Relaxed structures from a DFT study of gaseous CrCl; name: chromium monochloride

They can include metastable forms and fragments. An ion may have rearranged or come apart. Learned potentials proposed many of the starting structures.

The neutral form of CrCl (1 Cl and 1 Cr atoms, sextet), relaxed in ωB97X-D3(BJ):
2
pbc="F F F"
Cr 1.102 -0.037 0.104
Cl -1.102 0.037 -0.104

The cation of CrCl (1 Cl and 1 Cr atoms, charge +1, quintet), relaxed in ωB97X-D3(BJ):
2
pbc="F F F"
Cr 1.047 -0.051 0.103
Cl -1.047 0.051 -0.103

The anion of CrCl (1 Cl and 1 Cr atoms, charge -1, septet), relaxed in ωB97X-D3(BJ):
2
pbc="F F F"
Cr 1.2 -0.076 0.079
Cl -1.2 0.076 -0.079
